Relaxed structures from a DFT study of gaseous CBr2; name: dibromomethylene

They can include metastable forms and fragments. An ion may have rearranged or come apart. Learned potentials proposed many of the starting structures.

The neutral form of CBr2 (2 Br and 1 C atoms, singlet), relaxed in ωB97X-D3(BJ):
3
pbc="F F F"
C 0.294 0.602 0.255
Br -1.435 0.007 0.63
Br 1.141 -0.61 -0.885

The cation of CBr2 (2 Br and 1 C atoms, charge +1, doublet), relaxed in ωB97X-D3(BJ):
3
pbc="F F F"
C -0.118 0.153 -0.38
Br -1.403 0.269 0.784
Br 1.521 -0.422 -0.405

The anion of CBr2 (2 Br and 1 C atoms, charge -1, doublet), relaxed in ωB97X-D3(BJ):
3
pbc="F F F"
C 0.185 0.304 -0.751
Br 1.418 0.085 0.843
Br -1.603 -0.389 -0.092
